Relaxed point defects in Sc2Se3 (Ia-3)

Each is one defect in a periodic cell, named by the atoms that it adds and removes. Nearby atoms may have rearranged, and its site needn't be the most stable one. Unless it was free, the lattice is the bulk crystal's, which may come from another functional.

One Se vacancy (Sc32Se47, net moment 0.5 μB), relaxed in r2SCAN+rVV10:
79
Lattice="0 0 -12.4877 0 12.4877 0 12.4877 12.4877 -12.4877" pbc="T T T"
Se 11.172 14.546 -23.537
Se 11.054 20.052 -22.931
Sc 11.826 12.496 -21.857
Sc 9.371 15.608 -21.854
Sc 9.378 21.843 -21.852
Se 11.023 17.424 -20.777
Se 11.179 22.932 -20.17
Se 8.276 20.15 -20.055
Se 10.454 13.935 -20.05
Sc 12.481 15.633 -19.393
Sc 9.387 11.828 -18.726
Sc 9.326 18.042 -18.741
Sc 12.467 21.843 -18.053
Sc 6.324 15.696 -18.005
Se 8.327 13.948 -17.404
Se 10.422 20.156 -17.422
Se 4.933 8.323 -17.29
Se 7.573 10.453 -17.301
Se 11.156 16.693 -17.295
Se 4.828 13.816 -16.866
Se 11.056 11.172 -16.671
Se 7.709 17.441 -16.638
Sc 5.569 6.265 -15.609
Sc 3.129 9.384 -15.608
Sc 6.912 12.504 -15.631
Sc 9.388 15.607 -15.584
Sc 11.822 18.74 -15.61
Sc 9.374 21.855 -15.619
Se 4.805 11.213 -14.551
Se 11.06 13.8 -14.529
Se 7.689 20.055 -14.545
Se 7.555 14.544 -13.924
Se 4.926 16.688 -13.929
Se 11.174 20.791 -13.927
Se 4.196 7.703 -13.806
Se 8.304 11.063 -13.826
Se 2.092 13.947 -13.807
Se 10.451 17.297 -13.794
Sc 6.264 9.379 -13.194
Sc 3.114 5.6 -12.509
Sc 3.125 11.853 -12.487
Sc 9.369 13.158 -12.489
Sc 9.369 19.406 -12.491
Sc 0.006 9.377 -11.816
Sc 6.238 15.622 -11.808
Se 10.437 11.054 -11.164
Se 8.288 17.299 -11.16
Se 1.282 4.236 -11.061
Se 2.061 7.705 -11.148
Se 7.565 8.306 -11.059
Se 4.909 10.393 -11.09
Se 4.195 13.947 -11.06
Se 4.786 4.938 -10.433
Se 1.442 11.199 -10.438
Se 7.687 13.812 -10.439
Sc 5.637 12.353 -9.504
Sc 3.028 3.203 -9.416
Sc 6.889 18.75 -9.38
Sc 0.663 6.281 -9.346
Sc 3.113 9.407 -9.341
Se 4.798 7.604 -8.3
Se 7.716 11.165 -8.298
Se 1.476 13.848 -8.29
Se 1.319 8.323 -7.672
Se 7.446 16.595 -7.712
Se 4.246 11.177 -7.583
Se 2.058 4.825 -7.542
Sc 6.242 9.392 -6.914
Sc 3.128 6.949 -6.236
Sc 3.015 13.139 -6.218
Se 4.213 4.822 -4.947
Se 2.038 11.048 -4.932
Se 1.282 2.07 -4.773
Se 1.442 7.575 -4.183
Sc 3.151 15.61 -3.152
Sc 0.679 12.49 -3.103
Se 1.453 4.92 -2.072
Se 1.332 10.448 -1.428
Sc 0.01 3.123 -0.683
